Relaxed structures: amorphous Si86Ca14 oxynitride with 59% N

A learned potential made each cell by melting and quenching, and DFT then relaxed it at 0 K.

A cell of the glass, with its volume free (Ca6N34O23Si34), relaxed in r2SCAN+rVV10:
97
Lattice="10.8316 0 0 0 10.8316 0 0 0 10.8316" pbc="T T T"
O 10.021 0.015 0.01
Ca 8.422 1.92 0.089
Si 2.867 2.231 0.242
N 4.086 3.365 0.191
N 3.772 6.075 0.281
Si 2.52 10.188 0.353
O 3.433 0.708 0.557
N 3.664 8.942 0.579
N 6.765 3.498 0.907
O 7.366 0.333 1.209
N 10.112 8.283 1.219
Si 10.481 10.016 1.353
O 1.278 10.212 1.43
O 1.981 2.544 1.638
Ca 9.951 4.072 1.994
N 5.728 7.816 2.07
Ca 4.744 5.506 2.195
Si 4.29 8.735 2.185
Si 6.453 2.944 2.406
O 9.678 -0.001 2.513
Si 8.046 0.302 2.656
O 4.992 2.209 2.661
Si 10.067 7.434 2.738
O 0.134 5.99 2.903
O 2.947 8.036 2.873
N 4.57 10.239 3.002
N 8.388 6.986 3.187
Si 6.973 8.141 3.185
N 7.682 1.941 3.26
Si 1.89 2.831 3.275
O 2.389 4.492 3.47
N 7.403 9.824 3.492
Si 4.342 1.034 3.61
N 6.584 4.324 3.571
O 0.226 8.405 3.647
N 0.291 2.885 3.698
Si 1.831 8.258 4.027
Si 1.254 5.504 4.129
Si 7.83 5.547 4.079
Si 5.845 9.942 4.243
N 2.932 1.82 4.315
N 8.927 4.271 4.376
Si 7.613 3.147 4.491
N 5.962 8.27 4.68
O 1.946 6.813 4.759
N 5.449 0.646 4.884
Si 10.393 3.582 5.031
O 2.211 9.501 4.963
O 0.43 4.944 5.401
O 7.327 6.136 5.498
Si 2.908 1.877 6.109
N 6.98 2.92 6.09
Si 6.555 7.493 6.093
Si 5.882 1.521 6.246
N 9.737 2.724 6.319
Si 2.551 9.692 6.534
O 4.459 2.313 6.596
O 2 3.034 6.797
O 4.053 9.225 6.846
N 7.713 8.467 6.884
N 2.387 0.496 6.991
N 5.364 6.897 7.111
Si 8.296 3.426 7.193
N 6.573 0.401 7.261
Ca 4.976 4.686 7.253
O 1.513 8.723 7.361
Ca 9.27 6.978 7.706
Si 7.115 9.656 7.844
Si 10.198 2.211 7.905
Si 4.703 8.163 7.925
N 8.528 4.828 8.055
N 10.792 0.676 8.357
N 8.538 2.21 8.428
Si 1.837 3.569 8.423
Si 1.698 0.723 8.61
Si 7.275 1.127 8.628
N 0.14 3.633 8.573
N 2.957 4.752 8.663
O 5.804 9.117 8.758
O 3.563 7.814 8.988
Si 1.284 8.75 8.977
N 8.099 10.446 9.056
N 10.38 8.78 9.176
Si 9.793 10.371 9.264
O 5.517 4.497 9.449
Si 9.696 4.608 9.385
N 2.19 2.125 9.459
N 2.025 10.188 9.553
N 6.162 1.697 9.719
N 9.919 6.18 9.911
Si 3.907 4.805 10.033
N 1.465 7.644 10.27
Si 5.733 3.154 10.452
Si 3.149 7.478 10.539
Si 10.575 7.54 10.489
O 9.556 3.719 10.762
Ca 5.726 10.375 10.816

A cell of the glass, with its volume free (Ca6N34O23Si34), relaxed in r2SCAN+rVV10:
97
Lattice="10.5041 0 0 0 10.5041 0 0 0 10.5041" pbc="T T T"
N 10.089 5.541 0.026
N 7.085 3.77 0.088
Si 0.061 3.883 0.082
N 1.77 3.714 0.262
Si 5.278 3.321 0.428
N 2.18 1.137 0.789
Si 6.902 5.345 0.805
Si 8.112 2.635 0.87
Si 4.226 1.167 0.963
O 10.214 10.181 1.007
Si 2.405 9.9 1.063
Ca 6.194 8.987 1.23
N 9.691 3.155 1.417
N 5.418 4.868 1.526
O 9.61 7.676 1.468
Si 2.316 2.75 1.606
Si 9.627 6.087 1.593
N 4.026 2.662 1.735
N 4.04 10.11 1.667
O 8.073 5.601 1.919
Ca 3.268 6.692 2.091
O 1.761 8.814 2.054
Si 9.427 9.193 2.093
O 7.935 9.701 2.113
O 7.274 2.069 2.161
Si 10.321 3.482 3.033
N 10.348 5.295 2.973
N 1.478 3.001 3.096
Si 5.049 4.572 3.176
N 4.978 8.199 3.273
Si 4.266 9.737 3.383
Si 6.489 1.763 3.508
N 3.473 4.854 3.58
N 10.117 9.053 3.661
O 1.554 7.12 3.81
O 5.989 5.789 3.891
Si 1.328 8.768 3.895
N 5.349 0.454 3.962
N 5.733 3.216 4.071
O 7.594 7.767 4.066
Ca 8.051 5.026 4.157
Si 6.002 7.379 4.305
N 2.787 9.703 4.261
N 9.395 3.082 4.382
Si 2.397 3.866 4.384
Si 0.49 6.033 4.428
N 7.513 1.202 4.786
Si 8.986 8.317 4.796
N 1.303 4.853 5.328
N 9.621 6.704 5.3
Si 6.129 0.553 5.506
Si 8.776 2.035 5.499
N 3.16 2.781 5.579
Si 4.853 3.066 5.588
O 1.169 8.708 5.746
N 5.759 7.26 6.028
Si 2.589 9.515 5.982
O 8.708 9.165 6.083
O 5.134 4.454 6.332
O 5.49 1.79 6.439
O 7.557 5.328 6.482
O 2.055 0.413 6.64
O 6.165 9.897 6.581
Si 5.957 5.74 6.785
Si 8.97 6.139 6.83
Si 2.289 1.993 6.889
N 0.765 2.749 6.943
Si 1.075 4.467 7.014
N 3.663 8.788 7.009
N 8.742 1.779 7.147
Si 5.3 8.581 7.058
N 10.227 5.322 7.595
Ca 10.238 9.216 7.577
Si 10.116 2.138 8.053
N 2.301 4.784 8.126
O 5.421 5.886 8.312
N 8.668 7.057 8.252
Ca 2.691 7.125 8.44
Ca 6.774 0.919 8.605
N 2.695 1.995 8.625
N 5.972 8.39 8.652
N 0.159 0.726 9.046
Si 10.135 6.365 8.999
O 0.663 7.585 8.975
O 9.952 3.236 9.248
Si 7.632 8.047 9.154
Si 2.789 3.675 9.27
Si 5.409 6.988 9.518
N 8.382 9.49 9.47
Si 1.832 0.823 9.562
O 4.307 3.945 9.761
O 2.323 9.731 9.9
Si 9.403 0.107 10.16
O 4.04 7.133 10.323
O 8.372 1.378 10.364
N 5.44 1.549 10.428
N 6.856 6.877 10.443

A cell of the glass, with its volume free (Ca5N34O24Si35), relaxed in r2SCAN+rVV10:
98
Lattice="10.6115 0 0 0 10.6115 0 0 0 10.6115" pbc="T T T"
Ca 6.479 0.03 0.034
N 4.154 0.919 0.33
O 1.05 2.614 0.313
Si 0.849 8.6 0.484
O 2.198 9.514 0.457
N 4.102 6.53 0.615
Si 1.063 4.117 0.849
Si 2.514 6.037 0.812
Si 4.954 7.972 0.772
Si 9.971 0.198 1.137
Si 8.515 4.116 1.076
N 1.148 7.082 1.133
O 6.554 7.757 1.097
N 7.167 5.123 1.176
Si 3.286 10.441 1.261
N 10.14 4.708 1.424
O 8.326 0.365 1.506
O 10.449 9.327 1.542
N 4.503 9.268 1.819
Si 7.406 6.611 1.926
N 2.225 4.686 2.049
Si 10.368 6.343 2.007
O 8.239 2.875 2.118
N 8.933 7.089 2.418
N 10.445 1.177 2.471
O 2.514 0.51 2.567
Si 8.769 1.48 2.712
Ca 5.153 4.554 3
O 6.427 6.374 3.293
Si 5.018 9.535 3.435
Si 1.179 0.862 3.487
Si 1.95 5.452 3.53
O 0.59 6.367 3.485
O 3.313 6.399 3.553
N 5.619 0.478 3.686
O 3.666 2.933 4.065
N 8.24 1.009 4.229
N 6.467 8.811 4.167
O 0.97 9.883 4.256
Si 4.944 1.895 4.41
N 3.705 8.983 4.419
N 6.141 3.05 4.501
Ca 9.593 8.032 4.535
N 1.304 1.962 4.735
Si 6.514 7.142 4.725
Si 7.075 10.407 4.713
Si 3.645 7.343 4.835
Si 7.518 2.37 5.128
N 1.945 4.801 5.133
Si 2.427 3.091 5.204
Si 2.238 9.395 5.16
N 8.803 3.402 5.343
N 5.047 6.685 5.523
O 4.335 1.173 5.747
N 7.78 6.456 5.655
O 10.189 5.797 5.763
N 2.136 7.586 5.791
Si 8.749 4.929 5.925
O 8.118 9.495 5.887
Si 1.127 5.953 6.158
N 6.902 0.996 6.335
Ca 10.228 1.785 6.348
O 2.438 10.36 6.413
O 2.897 3.118 6.774
Si 5.266 0.736 6.989
Si 5.089 6.143 7.177
Si 7.448 10.127 7.274
Si 7.888 6.584 7.426
N 5.695 9.72 7.42
N 5.099 4.58 7.621
N 8.354 4.928 7.612
N 0.019 10.403 7.556
O 9.179 7.504 7.742
Si 2.415 7.654 7.652
N 1.158 6.517 7.806
Si 4.101 3.298 7.861
N 4.004 7.269 7.92
Si 1.655 10.457 7.862
N 6.393 7.01 8.068
N 4.78 1.699 8.256
N 10.421 2.993 8.419
Si 5.297 8.345 8.357
O 2.272 9.035 8.44
Si 10.372 7.004 8.774
N 8.085 10.038 8.792
N 2.051 1.16 8.885
Si 9.333 4.195 8.863
Si 9.781 9.967 8.952
Si 0.569 1.912 9.497
O 3.616 3.336 9.481
O 9.864 5.657 9.51
Si 3.593 1.639 9.564
N 10.521 8.456 9.658
Ca 5.626 5.006 9.944
O 5.149 8.785 9.919
N 10.251 0.568 10.145
O 8.439 3.572 10.123
O 1.818 5.047 10.307

A cell of the glass, with its volume free (Ca6N34O25Si35), relaxed in r2SCAN+rVV10:
100
Lattice="10.5759 0 0 0 10.5759 0 0 0 10.5759" pbc="T T T"
Ca 7.491 0.74 0.024
Si 1.408 1.475 0.412
Ca 9.042 5.09 0.532
O 9.081 9.448 0.565
Si 4.445 1.331 0.657
O 5.92 7.159 0.705
O 5.439 0.17 0.944
N 4.997 2.878 0.872
O 1.53 4.448 1.231
O 0.381 7.406 1.219
O 1.35 1.997 1.953
Si 6.494 6.445 2.004
Si 8.682 8.74 2.004
Ca 4.759 8.93 2.095
N 9.648 3.555 2.164
Si 0.749 3.537 2.338
N 8.059 7.137 2.324
O 7.408 9.776 2.312
Si 5.817 3.164 2.394
N 6.177 4.827 2.534
Si 1.007 8.209 2.459
N 7.163 2.082 2.594
O 2.336 9.14 2.603
Si 8.761 2.628 3.209
N 10.132 8.947 3.154
Si 7.488 0.526 3.307
N 9.169 0.934 3.399
O 4.82 2.758 3.627
N 3.487 5.418 3.6
N 5.822 7.052 3.57
O 1.192 7.205 3.762
Si 5.086 5.458 3.892
N 0.964 4.147 3.958
N 4.192 10.445 3.955
O 9.575 6.092 4.076
Si 7.443 7.08 4.135
Si 2.609 9.977 4.133
Si 10.31 0.101 4.333
N 1.331 0.424 4.487
Si 9.92 7.65 4.45
Si 10.044 4.618 4.685
Si 2.455 4.671 4.657
N 8.365 8.319 4.749
N 8.815 3.4 4.754
N 6.831 10.543 4.779
Si 5.183 0.08 5.282
Si 4.596 3.053 5.253
Si 1.693 7.389 5.348
N 5.512 4.57 5.419
N 2.627 8.748 5.431
O 7.507 6.166 5.484
N 3.043 3.479 5.724
Si 8.01 9.662 5.655
O 2.094 5.915 5.845
O 0.144 7.69 5.888
N 9.509 10.468 5.896
N 5.045 1.623 6.131
O 10.047 4.74 6.32
Si 8.832 3.334 6.525
Si 6.623 5.289 6.503
Ca 1.772 1.743 6.555
N 4.945 9.479 6.607
N 7.704 1.795 6.986
Si 3.264 9.199 6.971
O 7.568 9.256 7.16
Si 9.131 0.884 7.274
N 10.075 2.369 7.386
N 7.744 4.393 7.426
Si 6.082 1.693 7.511
Ca 3.66 5.314 7.459
O 5.898 6.177 7.644
Ca 9.434 6.468 7.845
O 3.134 7.767 7.834
Si 6.101 9.406 7.865
N 2.503 10.416 7.867
O 6.086 0.348 8.534
N 5.644 2.924 8.62
Si 7.151 3.788 8.942
N 9.412 0.467 8.976
Si 9.822 2.308 9.145
O 6.087 8.368 9.059
N 10.509 8.199 9.172
N 3.123 4.135 9.508
O 7.839 6.428 9.544
O 4.525 6.509 9.514
Si 6.212 6.699 9.46
Si 3.46 7.667 9.45
Si 2.529 10.344 9.537
N 0.359 5.456 9.632
N 8.405 3.038 9.79
Si 10.172 9.689 9.833
Si 4.696 3.737 9.9
N 0.701 2.659 9.966
O 6.125 4.775 9.961
O 3.613 9.178 10.049
Si 1.528 4.273 10.147
Si 0.682 7.051 10.133
O 2.286 7.094 10.341
N 3.045 1.176 10.438
N 1.023 10.429 10.481

A cell of the glass, with its volume free (Ca6N36O24Si36), relaxed in r2SCAN+rVV10:
102
Lattice="10.9609 0 0 0 10.9609 0 0 0 10.9609" pbc="T T T"
Si 4.23 5.692 0.231
Si 1.716 1.205 0.317
N 5.544 2.785 0.323
N 3.312 1.78 0.365
Si 9.152 0.251 0.45
O 8.792 9.598 0.594
Si 6.668 1.489 0.909
Si 3.037 9.693 0.969
N 1.669 10.611 0.983
Ca 0.79 4.837 1.116
O 7.462 7.521 1.167
N 6.028 10.947 1.211
O 0.804 2.269 1.298
N 3.499 4.466 1.397
O 7.198 4.7 1.437
Si 4.025 2.821 1.479
O 9.444 3.342 1.722
N 5.007 6.433 1.679
Si 6.693 6.347 1.926
N 9.618 0.629 2.037
Si 10.427 2.089 2.314
O 3.303 8.893 2.383
N 7.006 2.162 2.511
Si 8.018 3.549 2.451
Si 4.058 5.471 2.719
Ca 0.127 9.954 2.657
O 10.79 5.665 2.851
N 4.104 2.249 3.026
O 1.043 7.987 3.088
Ca 7.435 10.418 3.053
O 2.799 6.319 3.224
N 7.324 6.316 3.48
Si 2.628 7.907 3.483
O 9.643 8.048 3.546
Si 5.625 1.933 3.603
Si 10.914 6.944 3.77
N 10.86 2.518 3.878
O 4.829 4.932 3.983
O 8.439 3.927 4.087
O 5.701 0.429 4.347
Si 8.233 7.589 4.283
O 1.416 10.76 4.266
Ca 2.069 1.949 4.656
N 7.28 8.844 4.744
O 6.042 2.875 4.822
Si 7.674 5.311 4.841
Si 9.802 2.949 5.071
N 2.789 8.291 5.113
Si 5.372 4.242 5.362
N 8.854 6.384 5.395
Si 2.135 9.896 5.402
N 0.468 6.691 5.458
O 8.961 1.693 5.691
O 3.474 10.796 5.726
Si 5.045 0.193 5.858
N 6.62 5.037 6.061
Si 10.18 5.814 6.243
O 4.101 4.002 6.293
N 10.258 4.059 6.312
Si 1.678 7.605 6.356
Si 7.312 9.083 6.429
N 1.024 9.258 6.548
N 8.862 9.906 6.672
N 5.099 1.534 6.916
N 6.049 10.228 6.899
Si 8.945 0.65 6.974
N 2.219 2.331 6.996
Si 3.87 2.66 7.197
Si 10.506 9.691 7.292
O 6.944 7.823 7.372
N 10.546 0.43 7.623
N 2.277 6.93 7.766
Si 6.137 0.653 7.999
N 9.923 5.814 7.996
N 7.758 1.212 8.095
Si 10.542 4.126 8.098
Ca 7.293 5.782 8.13
O 10.402 8.543 8.447
Ca 4.945 8.278 8.539
Si 2.079 2.839 8.614
N 1.189 4.352 8.807
N 9.907 2.727 8.914
N 3.81 3.004 8.909
Si 10.828 1.241 9.06
Si 1.798 6.025 9.071
Si 10.135 7.12 9.13
Si 8.252 2.342 9.34
N 5.339 0.597 9.519
N 7.492 3.806 9.469
N 1.401 1.611 9.622
O 0.468 6.612 10.005
O 8.777 7.294 10.003
N 6.628 9.106 9.962
Si 4.44 1.946 10.057
N 5.519 5.512 10.159
O 10.291 0.298 10.27
O 2.864 6.087 10.37
Si 6.411 4.198 10.616
N 4.048 9.38 10.7
Si 5.556 10.179 10.711
N 8.038 1.452 10.844
Si 7.859 8.433 10.812
